Relaxed structures: amorphous SiO2/HfO2 with an oxide layer of 50% P and 50% Sr

Each slab has the added oxide between SiO2 below and HfO2 above. Learned potentials melted, quenched and relaxed it. DFT then relaxed only its middle, for up to 12 steps.

A slab (Hf24O110P4Si24Sr4), relaxed in r2SCAN:
166
Lattice="10.5 0 0 0 10.5 0 0 0 30" pbc="T T F"
O 7.487 4.775 5.36
O 4.785 4.361 5.469
O 6.222 2.207 5.632
O 2.153 3.563 5.829
O 9.976 4.324 5.793
O 9.567 6.902 5.825
Si 6.265 3.812 5.918
O 1.538 8.068 6.045
O 0.274 1.742 6.119
Si 8.825 5.439 6.123
O 9.984 9.557 6.214
O 6.051 10.086 6.192
O 8.296 1.01 6.286
Si 0.625 3.317 6.363
Si 3.409 4.463 6.352
O 2.889 5.972 6.374
O 4.306 8.141 6.449
Si 6.728 1.001 6.616
Si 10.488 8.053 6.563
Si 9.77 0.587 6.707
Si 2.859 7.511 6.814
Si 5.507 8.925 7.195
O 6.395 3.799 7.539
O 8.242 5.737 7.609
O 6.797 7.999 7.633
O 0.604 3.731 7.918
O 3.838 4.085 7.886
O 6.477 1.127 8.244
O 0.049 7.833 8.215
O 9.853 0.628 8.313
Si 7.15 6.618 8.426
O 2.609 7.785 8.397
Si 5.287 4.387 8.548
O 4.895 9.647 8.514
O 5.663 5.964 8.614
Si 1.283 8.271 9.181
Si 5.8 0.151 9.371
Si 0.623 3.918 9.488
O 1.222 9.865 9.47
Si 10.202 10.411 9.708
O 9.568 4.172 9.918
O 7.679 7.11 9.868
O 1.489 5.17 10.05
O 5.535 3.901 10.103
O 9.299 9.143 10.081
O 6.82 9.708 10.19
O 1.186 2.652 10.329
O 4.83 0.912 10.383
O 1.074 7.626 10.626
Si 7.899 8.561 10.624
O 9.973 0.872 10.985
Si 1.121 6.175 11.275
Si 9.256 4.449 11.486
Si 0.376 2.049 11.6
Si 6.253 3.725 11.574
O 7.667 4.536 11.695
O 6.457 2.158 11.924
O 10.137 5.78 11.906
Si 5.091 1.185 11.974
O 7.81 8.305 12.184
O 9.935 3.19 12.291
O 3.911 2.283 12.379
O 2.233 6.292 12.413
O 1.435 1.452 12.659
O 5.351 4.32 12.83
Sr 5.417 8.088 12.886
O 5.19 10.412 12.88
O 1.532 9.392 12.988
Si 4.12 3.44 13.481
P 1.321 0.214 13.642
Sr 9.703 8.428 13.701
O 3.007 4.472 13.953
Si 2.594 6.066 14.002
O 0.032 0.323 14.378
O 2.664 0.485 14.543
O 3.672 7.104 14.529
O 1.179 6.059 14.824
O 4.263 2.498 14.882
O 8.758 6.223 15.011
O 6.567 7.571 14.977
P 3.185 1.567 15.575
O 6.629 5.086 15.625
P 7.311 6.433 15.655
Hf 10.295 5.282 15.957
O 9.183 8.869 16.005
O 2.006 2.336 16.089
O 10.011 3.384 16.244
Sr 7.389 3.006 16.52
Sr 4.647 8.65 16.456
O 3.995 0.76 16.583
O 7.816 0.454 16.664
P 9.033 10.028 16.908
O 10.381 0.282 17.08
O 7.611 6.857 17.114
Hf 0.385 2.103 17.62
O 0.314 5.704 17.731
O 8.86 2.014 18.428
O 8.377 4.535 18.405
O 2.943 9.473 18.394
O 8.689 9.614 18.416
O 5.749 2.049 18.452
O 5.242 7.287 18.481
O 2.194 1.729 18.6
O 2.527 4.524 18.582
O 5.673 9.971 18.577
Hf 3.956 0.783 18.766
O 5.494 4.816 18.751
Hf 7.295 0.784 18.928
Hf 7.123 6.049 18.9
Hf 3.761 5.999 19.196
Si 0.395 6.124 19.276
O 1.761 7.009 19.376
O 9.583 7.03 19.514
O 0.298 2.699 19.656
Hf 8.924 3.463 19.999
Hf 2.216 3.304 20.062
Hf 5.503 8.654 20.126
Hf 2.248 8.857 20.128
Hf 5.635 3.374 20.177
O 7.217 7.582 20.234
Hf 9.01 8.755 20.24
O 3.961 2.232 20.303
O 7.34 2.236 20.437
O 0.356 5.012 20.484
O 0.357 9.629 20.534
O 3.852 7.538 20.572
O 3.885 10.135 20.632
O 7.382 10.084 20.623
O 3.876 4.756 20.731
O 7.31 4.832 20.67
O 2.104 3.641 22.294
O 5.607 3.637 22.292
O 9.102 3.639 22.291
O 2.109 8.89 22.298
O 5.602 8.889 22.292
O 9.104 8.888 22.295
O 2.104 0.918 22.49
O 5.602 0.917 22.491
O 9.104 0.915 22.488
O 2.105 6.168 22.489
O 5.605 6.166 22.486
O 9.105 6.167 22.489
Hf 0.354 5.056 22.776
Hf 3.854 5.054 22.775
Hf 7.354 5.054 22.775
Hf 0.354 10.305 22.779
Hf 3.853 10.303 22.78
Hf 7.352 10.304 22.777
Hf 2.104 2.391 23.879
Hf 5.604 2.391 23.879
Hf 9.103 2.392 23.876
Hf 2.106 7.639 23.881
Hf 5.605 7.641 23.877
Hf 9.105 7.641 23.88
O 0.351 3.687 24.25
O 0.353 1.246 24.303
O 3.852 1.244 24.305
O 7.354 1.246 24.301
O 3.855 3.686 24.25
O 7.354 3.688 24.253
O 0.355 6.495 24.303
O 3.856 6.493 24.301
O 7.355 6.495 24.301
O 0.353 8.936 24.254
O 3.857 8.935 24.256
O 7.351 8.937 24.251

A slab (Hf24O110P4Si24Sr4), relaxed in r2SCAN:
166
Lattice="10.5 0 0 0 10.5 0 0 0 30" pbc="T T F"
O 8.751 1.072 5.365
O 0.899 1.515 5.482
O 9.747 3.645 5.573
O 7.981 8.925 5.643
O 6.188 0.344 5.843
O 9.071 6.394 5.849
O 3.649 1.097 5.897
Si 9.928 2.061 5.953
Si 7.746 10.481 6.082
O 7.373 4.471 6.221
Si 8.949 4.845 6.354
Si 2.13 1.106 6.48
Si 8.864 7.868 6.524
O 10.311 8.581 6.603
Si 5.07 1.144 6.695
O 5.533 2.681 6.861
O 1.906 10.106 7.057
Si 6.373 3.944 7.372
O 9.815 1.931 7.582
O 2.064 2.247 7.614
O 8.029 0.079 7.688
O 5.334 5.141 7.713
Si 0.784 9.171 7.74
O 9.45 4.824 7.911
O 8.181 7.773 8.009
O 4.922 0.519 8.195
O 1.421 7.861 8.426
Si 9.256 0.728 8.521
O 7.304 3.575 8.666
O 10.433 10.126 8.752
O 3.167 4.187 8.862
Si 4.35 5.271 8.981
Si 2.384 2.801 9.077
O 3.718 6.763 9.061
Si 8.418 4.649 9.165
Si 2.652 7.829 9.524
Si 4.137 0.299 9.578
Si 8.284 7.554 9.628
O 7.77 6.004 9.7
O 3.282 9.354 9.715
O 3.094 1.519 9.807
O 1.069 3.029 9.964
O 8.897 1.111 10.054
O 9.642 7.872 10.342
O 9.138 3.97 10.378
O 5.168 5.034 10.353
O 7.069 8.427 10.366
O 5.351 0.529 10.61
Si 0.021 3.598 11.046
O 2.062 7.222 10.955
O 4.842 2.858 11.546
O 0.633 4.967 11.626
Sr 0.519 9.253 11.627
Si 8.846 1.324 11.7
Si 5.679 1.527 11.839
Si 4.711 4.424 11.784
Si 6.448 8.258 11.819
Si 1.884 5.902 11.95
O 7.277 1.728 12.019
O 3.192 4.985 11.986
O 9.994 2.47 12.076
O 5.121 9.075 12.092
O 6.072 6.744 12.158
O 9.355 0.111 12.603
O 7.449 8.656 13.108
O 2.784 9.47 13.051
O 4.934 0.916 13.157
O 5.472 4.659 13.212
Si 4.34 9.903 13.239
O 1.496 6.537 13.407
O 9.28 7.066 13.484
Si 5.618 6.218 13.638
O 4.291 6.846 14.213
P 8.029 7.722 14.196
Si 0.208 6.999 14.338
O 6.998 6.595 14.524
O 1.884 1.378 14.608
O 0.757 3.77 14.594
O 0.719 8.496 14.605
Hf 2.875 8.245 14.829
O 4.58 9.467 14.776
Sr 10.073 0.165 15.089
P 1.561 2.663 15.304
O 8.446 8.449 15.432
O 10.395 6.117 15.616
O 2.864 3.316 15.87
Sr 4.04 0.873 16.352
O 8.388 1.304 16.358
Hf 10.203 4.273 16.425
O 2.632 6.823 16.403
O 2.544 9.41 16.419
O 0.598 2.365 16.516
O 5.205 4.92 16.46
O 8.341 4.622 16.75
O 6.121 2.275 16.973
Hf 3.376 4.991 16.979
P 7.411 1.556 17.46
Hf 6.625 4.388 17.694
Sr 9.147 7.168 17.734
O 0.57 5.015 18.007
Hf 2.623 8.21 17.976
O 6.889 6.414 18.212
O 7.081 0.272 18.253
O 0.68 8.249 18.324
O 4.461 9.145 18.371
O 7.935 2.628 18.492
O 2.88 0.94 18.573
O 3.497 3.955 18.621
O 3.901 6.489 18.642
Hf 5.586 7.508 19.157
O 0.569 0.275 19.421
P 1.669 1.318 19.504
O 1.199 2.752 19.58
O 6.052 4.012 19.672
O 8.902 8.953 19.825
Hf 0.501 4.849 20.046
O 2.52 8.834 20.105
Hf 4.092 10.239 20.145
Hf 4.08 4.96 20.2
Hf 0.383 8.706 20.218
Hf 7.504 10.246 20.221
O 10.2 6.686 20.266
O 9.169 4.157 20.37
O 5.861 9.025 20.433
Hf 7.65 3.068 20.547
O 5.743 1.076 20.716
O 8.711 1.272 20.735
O 2.268 5.679 20.718
O 5.484 6.334 20.741
O 2.494 1.024 20.823
O 0.483 4.897 22.37
O 3.975 4.889 22.368
O 7.477 4.89 22.366
O 0.476 10.146 22.365
O 3.977 10.141 22.363
O 7.481 10.14 22.364
O 0.479 2.174 22.556
O 3.978 2.167 22.56
O 7.48 2.167 22.559
O 0.48 7.422 22.559
O 3.978 7.416 22.562
O 7.48 7.416 22.56
Hf 2.226 1.056 22.846
Hf 5.728 1.054 22.847
Hf 9.23 1.054 22.849
Hf 9.23 6.305 22.85
Hf 2.228 6.303 22.854
Hf 5.728 6.303 22.851
Hf 7.479 3.638 23.949
Hf 0.48 8.892 23.95
Hf 3.979 8.89 23.948
Hf 7.481 8.889 23.949
Hf 0.479 3.64 23.951
Hf 3.978 3.638 23.951
O 2.229 4.933 24.33
O 5.727 4.931 24.323
O 9.226 4.932 24.321
O 2.227 10.184 24.318
O 5.728 10.182 24.32
O 9.227 10.183 24.324
O 2.227 2.49 24.375
O 5.729 2.49 24.374
O 9.231 2.491 24.377
O 2.229 7.743 24.378
O 5.729 7.741 24.374
O 9.23 7.741 24.377

A slab (Hf24O110P4Si24Sr4), relaxed in r2SCAN:
166
Lattice="10.5 0 0 0 10.5 0 0 0 31" pbc="T T F"
O 8.5 3.417 5.479
O 6.526 1.433 5.998
Si 7.221 2.867 6.399
O 3.839 0.305 6.567
O 5.876 3.805 6.612
Si 9.366 3.855 6.869
Si 5.399 0.698 6.964
O 9.153 5.465 7.021
O 0.466 3.497 7.089
O 6.089 9.77 7.232
O 1.533 9.385 7.419
Si 2.679 0.043 7.715
O 3.312 3.668 7.712
O 8.234 2.994 7.751
O 7.688 7.738 7.809
O 1.906 1.447 7.947
Si 4.943 3.433 7.923
Si 1.785 3.06 8.014
Si 8.811 6.591 8.142
O 5.182 1.82 8.154
O 10.291 7.312 8.334
Si 6.584 8.789 8.399
Si 1.046 8.331 8.597
O 2.461 7.602 9.041
O 5.242 8.067 9.022
O 5.672 4.279 9.102
O 3.459 9.999 9.061
O 8.081 5.749 9.339
O 7.314 9.8 9.448
O 1.367 3.552 9.51
Si 3.756 8.474 9.593
O 0.505 9.265 9.811
Si 6.978 4.744 9.976
O 7.825 3.442 10.48
Si 7.556 9.857 11.029
Si 1.622 3.5 11.109
O 3.828 8.445 11.201
O 6.369 5.528 11.258
O 8.754 8.822 11.276
Si 10.366 8.924 11.29
O 3.186 3.177 11.448
O 7.833 0.893 11.526
O 1.25 4.973 11.649
Si 7.376 2.445 11.657
O 5.759 2.511 11.68
O 0.688 2.346 11.768
O 0.328 7.454 11.812
O 6.29 9.265 11.794
O 0.075 10.236 12.189
Si 4.941 8.619 12.374
Si 4.437 3.043 12.463
O 2.418 0.554 12.574
Si 0.502 6.039 12.603
Si 0.873 1.029 12.726
Si 5.846 5.678 12.78
O 5.234 7.151 12.977
O 8.018 3.018 13.068
O 4.746 4.514 13.092
O 9.599 5.319 13.052
O 4.482 9.697 13.481
O 4.25 1.947 13.642
Si 3.519 0.479 13.751
Si 8.452 4.471 13.823
O 7.087 5.389 13.797
O 1.425 6.361 13.874
O 0.42 1.401 14.233
O 2.809 0.243 15.148
O 0.106 9.299 15.055
Sr 7.776 1.374 15.203
O 8.712 4.059 15.344
Si 1.87 6.246 15.424
O 3.246 7.137 15.537
O 5.735 6.99 15.794
Hf 1.085 0.575 16.002
O 1.94 4.815 16.032
O 5.146 1.234 16.146
O 0.725 7.097 16.289
P 4.476 7.467 16.428
P 0.092 8.52 16.365
O 4.368 9.015 16.558
O 9.719 1.351 16.75
Sr 6.717 4.992 16.706
O 9.172 8.257 16.838
O 6.829 9.748 16.779
Si 5.338 10.306 16.913
Sr 0.173 3.831 17.147
O 2.053 1.973 17.172
O 0.913 9.427 17.306
O 7.571 2.271 17.475
Hf 3.957 2.256 17.642
O 4.629 4.113 17.774
O 4.314 6.861 17.832
P 8.79 1.535 18.044
Hf 7.828 8.692 18.298
O 4.79 0.334 18.355
O 7.259 6.688 18.475
O 8.503 0.161 18.62
O 9.576 2.414 19.006
O 9.96 5.173 19.448
Hf 4.325 5.507 19.353
O 9.199 7.881 19.619
O 3.984 2.165 19.67
O 2.66 4.326 19.726
O 6.426 9.28 19.804
O 6.255 4.757 19.898
O 2.685 6.798 19.865
Hf 8.127 5.76 20.054
O 2.634 9.818 20.069
O 0.021 10.196 20.146
Hf 5.196 0.575 20.383
Hf 1.146 5.54 20.432
O 6.838 1.677 20.567
P 1.401 10.487 20.699
O 1.54 1.463 21.03
O 4.822 7.072 21.024
Sr 9.34 1.912 21.347
Hf 3.011 8.104 21.343
Hf 3.018 2.992 21.38
Hf 6.208 3.351 21.436
Hf 9.753 8.498 21.373
O 0.929 7.211 21.543
Hf 6.386 8.25 21.496
O 7.999 7.001 21.605
O 8.028 4.199 21.749
O 4.458 4.405 21.829
O 4.666 9.536 21.847
O 4.616 1.798 21.935
O 1.282 4.249 21.909
O 1.286 9.627 22.008
O 8.168 9.642 21.954
O 2.867 3.124 23.573
O 6.364 3.128 23.576
O 9.87 3.132 23.572
O 2.869 8.376 23.564
O 6.369 8.38 23.569
O 9.868 8.381 23.572
O 2.87 0.403 23.767
O 6.371 0.407 23.762
O 9.87 0.408 23.759
O 2.868 5.65 23.76
O 6.37 5.654 23.763
O 9.867 5.659 23.77
Hf 1.115 4.54 24.055
Hf 4.618 4.535 24.054
Hf 8.119 4.542 24.057
Hf 1.119 9.79 24.051
Hf 4.62 9.789 24.051
Hf 8.12 9.791 24.051
Hf 2.87 7.123 25.148
Hf 2.869 1.873 25.157
Hf 6.37 1.873 25.157
Hf 9.87 1.875 25.153
Hf 6.37 7.126 25.152
Hf 9.869 7.129 25.157
O 1.115 3.167 25.529
O 4.615 3.168 25.533
O 8.121 3.167 25.527
O 1.121 8.419 25.523
O 4.618 8.418 25.522
O 8.118 8.42 25.525
O 1.118 0.725 25.58
O 4.622 0.726 25.578
O 8.12 0.725 25.579
O 1.121 5.978 25.581
O 4.619 5.977 25.575
O 8.117 5.978 25.586

A slab (Hf24O110P4Si24Sr4), relaxed in r2SCAN:
166
Lattice="10.5 0 0 0 10.5 0 0 0 30" pbc="T T F"
O 8.848 3.365 5.437
O 1.021 2.878 5.457
O 9.662 0.844 5.588
O 3.728 3.622 5.623
O 1.872 5.429 5.644
O 8.934 8.699 5.585
O 8.555 5.945 5.667
O 5.6 1.878 5.926
O 6.349 4.383 5.919
Si 10.038 2.383 5.977
Si 2.183 3.877 6.053
Si 7.954 4.515 6.184
O 3.03 7.819 6.271
Si 8.817 10.15 6.32
Si 5.149 3.364 6.371
Si 9.135 7.288 6.386
O 4.617 9.996 6.44
O 7.244 10.468 6.436
Si 1.817 6.752 6.599
O 0.26 7.228 6.564
Si 5.798 0.552 6.816
Si 4.233 8.568 7.106
O 5.679 7.827 7.301
O 10.024 2.492 7.605
O 2.139 3.711 7.674
O 8.223 7.359 7.745
O 8.171 4.303 7.799
O 9.385 9.998 7.821
O 4.959 3.397 7.999
O 2.187 6.271 8.111
O 5.723 0.973 8.398
Si 9.48 3.697 8.547
Si 6.803 7.678 8.47
O 0.044 4.913 8.65
O 3.749 8.803 8.62
O 1.15 9.013 8.618
Si 1.66 4.864 8.706
Si 10.202 9.527 9.102
Si 5.446 2.389 9.155
O 6.844 9.041 9.227
O 6.217 6.403 9.347
Si 2.455 8.805 9.569
O 0.093 0.274 10.109
O 6.719 2.854 10.092
O 9.364 3.15 10.052
O 9.454 8.476 10.105
O 2.024 4.518 10.208
O 4.284 2.082 10.276
O 2.298 7.469 10.472
O 4.565 4.607 10.641
Si 5.607 5.888 10.724
O 2.913 9.924 10.692
Sr 5.598 9.958 10.826
Si 4.24 3.213 11.465
O 6.851 5.196 11.512
O 4.694 6.997 11.494
Si 9.711 3.152 11.613
Si 6.871 3.582 11.591
Si 8.727 8.526 11.609
Si 10.438 0.314 11.73
Si 1.837 4.503 11.807
Si 3.101 7.144 11.848
O 7.138 8.514 11.875
O 10.447 1.864 12.148
O 0.232 4.347 12.094
O 9.065 10.101 12.128
O 2.829 3.282 12.247
O 8.27 3.272 12.349
O 5.569 2.998 12.4
Si 2.728 9.93 12.353
O 2.393 5.847 12.478
O 1.159 10.205 12.589
O 9.4 7.53 12.652
O 2.997 8.387 12.848
O 3.781 0.354 13.072
Sr 9.583 5.7 14.024
O 7.159 5.804 14.309
Sr 7.478 8.541 14.319
O 1.251 4.838 14.92
O 5.17 4.559 15.331
Sr 3.452 0.484 15.542
P 6.236 5.684 15.484
O 8.338 0.011 15.6
O 5.581 7.071 15.715
O 8.918 7.427 15.851
O 6.069 9.843 16.317
P 1.206 4.881 16.407
O 3.195 8.737 16.426
O 6.723 1.746 16.463
P 7.303 0.306 16.622
O 10.277 5.622 16.742
O 6.943 5.212 16.792
Hf 5.552 3.275 16.898
O 3.891 2.332 17.038
P 9.829 7.156 17.003
O 1.16 3.494 17.055
O 0.498 8.11 17.085
O 2.185 5.782 17.152
Hf 5.002 8.328 17.271
O 1.85 0.438 17.911
O 7.742 0.109 18.09
Hf 2.183 9.018 18.127
O 9.06 7.038 18.358
O 4.262 9.908 18.448
Hf 2.171 2.363 18.485
O 6.227 7.385 18.593
O 5.849 3.908 18.725
O 8.577 4.058 18.702
O 3.664 7.413 18.714
O 3.136 4.144 18.948
Hf 7.276 5.525 18.95
Hf 2.206 5.962 19.245
O 1.163 7.861 19.561
O 0.671 2.575 19.654
O 6.072 1.437 20.046
O 0.483 5.431 20.047
Hf 7.667 0.28 20.126
Hf 9.709 3.698 20.221
Hf 4.519 0.235 20.273
Hf 4.597 3.97 20.306
Hf 9.873 7.336 20.323
Hf 5.024 7.578 20.367
O 3.462 2.056 20.46
O 5.887 5.643 20.478
O 6.093 9.343 20.524
O 8.537 5.75 20.703
O 8.779 9.024 20.679
O 8.595 1.993 20.773
O 3.425 5.694 20.828
O 3.481 9.009 20.827
O 4.619 0.334 22.428
O 9.866 0.332 22.409
O 4.617 3.833 22.427
O 9.867 3.827 22.412
O 4.62 7.328 22.427
O 9.867 7.332 22.41
O 2.091 0.331 22.615
O 7.338 0.328 22.612
O 2.093 3.827 22.618
O 7.338 3.829 22.605
O 2.094 7.332 22.617
O 7.339 7.328 22.602
Hf 3.209 2.079 22.913
Hf 8.456 2.079 22.89
Hf 3.21 5.58 22.911
Hf 8.457 5.578 22.89
Hf 3.208 9.081 22.91
Hf 8.455 9.078 22.889
Hf 0.615 0.328 23.998
Hf 5.874 0.327 24.009
Hf 0.619 3.826 24
Hf 5.874 3.828 24.007
Hf 0.618 7.329 23.998
Hf 5.876 7.326 24.005
O 1.766 2.076 24.434
O 4.58 2.083 24.387
O 7.022 2.079 24.423
O 9.824 2.078 24.365
O 1.765 5.579 24.427
O 4.579 5.58 24.387
O 7.023 5.578 24.421
O 9.825 5.579 24.364
O 1.764 9.079 24.431
O 4.579 9.081 24.382
O 7.022 9.073 24.423
O 9.823 9.084 24.364

A slab (Hf24O110P4Si24Sr4), relaxed in r2SCAN:
166
Lattice="10.5 0 0 0 10.5 0 0 0 30" pbc="T T F"
O 0.058 4.29 5.261
O 0.013 8.662 5.253
O 8.322 10.027 5.332
O 9.067 2.102 5.37
O 1.52 6.485 5.504
O 8.272 7.332 5.527
O 2.605 4.09 5.626
O 2.578 8.879 5.593
O 6.614 1.457 5.651
O 8.034 4.657 5.723
Si 9.26 3.594 5.93
Si 9.034 8.709 5.903
Si 8.101 0.973 6.006
Si 1.323 4.971 6.001
Si 1.286 8.006 5.981
O 4.821 10.1 6.016
O 4.25 2.17 6.11
O 4.728 7.453 6.147
O 4.949 4.838 6.449
Si 3.943 8.838 6.443
Si 5.319 1.043 6.506
Si 3.852 3.66 6.538
Si 8.076 6.075 6.53
Si 5.199 6.271 7.153
O 6.773 6.34 7.414
O 9.481 3.463 7.547
O 9.126 8.83 7.527
O 8.233 0.871 7.629
O 1.112 4.947 7.629
O 9.29 6.03 7.612
O 1.049 8.034 7.594
O 3.565 8.89 8.022
O 5.707 0.946 8.097
O 3.523 3.583 8.099
Si 10.117 4.784 8.251
Si 10.39 8.672 8.53
O 4.507 6.543 8.601
Si 7.152 0.854 8.848
O 0.471 10.14 8.819
O 1.491 1.993 8.875
Si 4.074 7.956 9.229
Si 2.963 2.673 9.32
O 7.167 2.27 9.664
Si 0.719 0.853 9.816
O 3.777 1.364 9.91
O 10.067 4.831 9.852
O 10.117 7.919 9.9
O 7.586 10.223 9.897
O 5.255 8.509 10.214
O 9.783 1.115 10.545
O 2.998 7.834 10.469
O 3.102 3.688 10.622
Si 8.52 0.254 11.14
O 1.67 0.461 11.072
Si 7.11 2.701 11.232
Si 9.326 4.981 11.342
Si 3.238 0.758 11.351
O 8.073 3.974 11.431
Si 9.578 7.907 11.423
O 8.735 6.533 11.512
Si 4.244 8.419 11.538
O 5.613 3.118 11.652
Sr 2.132 5.798 11.73
O 8.922 9.337 11.858
O 3.946 9.955 11.931
O 7.667 1.34 12.008
Si 4.044 3.349 12.032
O 0.438 7.742 12.333
O 10.461 4.747 12.421
O 3.447 1.897 12.471
O 4.43 7.429 12.713
O 3.716 4.519 13.022
P 0.747 7.752 13.912
O 1.812 6.688 14.083
O 1.191 9.184 14.189
O 9.979 7.342 14.645
O 7.588 4.398 14.787
Sr 10.03 4.609 14.787
Sr 4.186 6.282 14.778
O 3.103 1.502 15.473
O 9.514 2.428 15.506
Hf 1.889 10.494 15.685
O 5.269 4.135 15.846
O 10.359 0.156 15.969
P 6.788 4.618 16.03
O 3.089 8.999 16.028
O 6.765 6.168 16.305
Sr 8.934 8.681 16.36
P 9.465 1.341 16.523
O 8.085 0.617 16.718
Hf 3.787 2.862 16.677
O 2.172 4.006 16.702
O 4.634 7.358 17.01
O 7.345 3.991 17.316
Si 3.84 8.686 17.415
O 1.935 0.124 17.692
O 10.054 1.788 17.866
O 5.25 2.035 17.886
O 4.93 9.725 18.039
Hf 6.195 6.893 18.213
O 7.297 8.707 18.161
Hf 6.773 0.271 18.414
O 10.274 8.374 18.386
O 2.438 2.319 18.522
Hf 1.332 4.132 18.613
O 5.235 5.131 18.575
O 0.022 5.683 18.634
O 2.569 5.741 18.614
O 2.889 8.48 18.742
P 2.222 0.859 18.994
O 7.619 1.98 19.108
Hf 6.234 3.408 19.061
Hf 1.275 7.242 19.224
O 7.959 6.604 19.287
O 8.701 10.333 19.398
O 3.463 0.499 19.755
O 10.098 3.536 19.774
Hf 8.84 8.429 19.795
Hf 9.454 1.618 19.942
O 5.061 7.32 19.889
O 1.047 0.629 19.983
Hf 3.897 5.411 20.185
Hf 4.457 9.24 20.244
Hf 9.155 5.316 20.27
O 6.089 10.444 20.332
O 2.167 4.126 20.547
O 4.929 3.621 20.565
O 7.471 4.148 20.671
O 10.322 7.308 20.721
O 2.405 6.846 20.953
O 8.225 1.404 21.616
O 0.206 1.893 21.82
O 3.17 9.538 21.8
O 10.399 5.13 21.946
O 8.183 6.258 21.985
O 8.355 9.089 22.041
O 4.766 5.472 22.102
O 5.67 8.846 22.183
Hf 1.274 3.641 22.347
Hf 1.559 0.295 22.383
Hf 6.258 3.953 22.368
Hf 6.7 0.192 22.45
O 5.563 2.032 22.523
Hf 1.165 6.902 22.605
O 0.707 8.871 22.719
O 2.586 2.192 22.874
Hf 6.837 7.375 23.13
Hf 9.257 1.877 23.293
O 7.891 3.372 23.415
O 2.202 5.098 23.353
Hf 9.046 5.185 23.51
Hf 4.045 9.012 23.586
O 6.768 5.448 23.817
O 2.749 7.425 23.812
Hf 9.43 9.155 23.752
O 0.078 0.427 23.903
O 10.354 3.565 23.936
Hf 4.056 5.685 23.916
O 8.08 0.333 23.959
Hf 4.172 1.782 23.956
O 10.129 6.845 23.996
O 2.85 0.074 24.116
O 5.364 0.093 24.076
O 5.134 7.398 24.349
O 4.503 3.732 24.431
O 7.896 8.133 24.523
